Relaxed structures: Co(0001) on CaF2(110) (fluorite structure)

The metal film is strained to fit the substrate, and the learned potential PET-MAD placed it. DFT then relaxed the substrate's upper half and the film's two nearest planes, with the rest of the film rigid.

The substrate's slab alone (20 Ca and 40 F atoms), relaxed in r2SCAN+rVV10:
60
Lattice="3.8298 5.4162 0 -11.4894 5.4162 0 0 0 27.3333" pbc="T T F"
F -1.915 1.294 5.5
F -5.745 4.127 5.501
F -1.915 4.127 5.501
F 1.915 4.127 5.501
F -9.575 6.711 5.5
F -5.745 6.711 5.5
F -1.915 6.711 5.5
F -5.745 9.543 5.501
Ca 0 0.003 5.657
Ca -7.66 5.419 5.657
Ca -3.83 5.419 5.657
Ca 0 5.419 5.657
F 0 1.362 7.443
Ca -5.745 2.71 7.361
Ca -1.915 2.71 7.361
Ca 1.915 2.71 7.361
F -7.66 4.058 7.443
F -3.83 4.058 7.443
F 0 4.058 7.443
F -7.66 6.779 7.443
F -3.83 6.778 7.443
F 0 6.779 7.443
Ca -5.745 8.126 7.361
F -7.66 9.475 7.443
Ca 0 0 9.342
F -1.915 1.354 9.341
F -5.745 4.062 9.341
F -1.915 4.062 9.341
F 1.915 4.062 9.341
Ca -7.66 5.416 9.342
Ca -3.83 5.416 9.342
Ca 0 5.416 9.342
F -9.575 6.77 9.341
F -5.745 6.77 9.341
F -1.915 6.77 9.341
F -5.745 9.478 9.341
F 0 1.36 11.239
F -7.66 4.056 11.239
F -3.83 4.056 11.239
F 0 4.056 11.239
F -7.66 6.776 11.239
F -3.83 6.776 11.239
F 0 6.776 11.239
F -7.66 9.473 11.239
Ca -5.745 2.708 11.322
Ca -1.915 2.708 11.322
Ca 1.915 2.708 11.322
Ca -5.745 8.125 11.322
Ca 0 0.001 13.025
Ca -7.66 5.417 13.025
Ca -3.83 5.417 13.025
Ca 0 5.417 13.025
F -1.915 1.293 13.18
F -5.745 4.126 13.18
F -1.915 4.126 13.18
F 1.915 4.126 13.18
F -9.575 6.71 13.18
F -5.745 6.71 13.18
F -1.915 6.71 13.18
F -5.745 9.542 13.18

The strained film alone (64 Co atoms), relaxed in r2SCAN+rVV10:
64
Lattice="3.8298 5.4162 0 -11.4894 5.4162 0 0 0 27.3333" pbc="T T F"
Co -2.066 1.145 15.49
Co 0.328 1.822 15.49
Co -3.741 2.838 15.49
Co -1.348 3.515 15.49
Co -7.81 3.853 15.49
Co 1.046 4.192 15.49
Co -5.417 4.53 15.49
Co 3.44 4.869 15.49
Co -3.023 5.207 15.49
Co -9.486 5.546 15.49
Co -0.63 5.884 15.49
Co -7.092 6.223 15.49
Co -4.699 6.9 15.49
Co -2.305 7.577 15.49
Co -8.768 7.915 15.49
Co -6.374 8.592 15.49
Co -0.68 0.843 17.425
Co -2.356 2.536 17.425
Co 0.038 3.213 17.425
Co -6.425 3.551 17.425
Co 2.431 3.89 17.425
Co -4.031 4.228 17.425
Co -1.638 4.905 17.425
Co -8.101 5.244 17.425
Co 0.756 5.582 17.425
Co -5.707 5.921 17.425
Co -3.313 6.598 17.425
Co -9.776 6.936 17.425
Co -0.92 7.275 17.425
Co -7.383 7.613 17.425
Co -4.989 8.29 17.425
Co -6.664 9.983 17.425
Co -2.069 1.143 19.477
Co 0.325 1.82 19.477
Co -3.744 2.836 19.477
Co -1.351 3.513 19.477
Co -7.814 3.852 19.477
Co 1.043 4.19 19.477
Co -5.42 4.529 19.477
Co 3.437 4.867 19.477
Co -3.026 5.206 19.477
Co -9.489 5.544 19.477
Co -0.633 5.883 19.477
Co -7.096 6.221 19.477
Co -4.702 6.898 19.477
Co -2.308 7.575 19.477
Co -8.771 7.914 19.477
Co -6.377 8.591 19.477
Co -0.713 0.805 21.481
Co -2.388 2.498 21.481
Co 0.006 3.175 21.481
Co -6.457 3.513 21.481
Co 2.399 3.852 21.481
Co -4.064 4.19 21.481
Co -1.67 4.867 21.481
Co -8.133 5.206 21.481
Co 0.724 5.544 21.481
Co -5.739 5.883 21.481
Co -3.345 6.56 21.481
Co -9.808 6.898 21.481
Co -0.952 7.237 21.481
Co -7.415 7.575 21.481
Co -5.021 8.252 21.481
Co -6.697 9.945 21.481
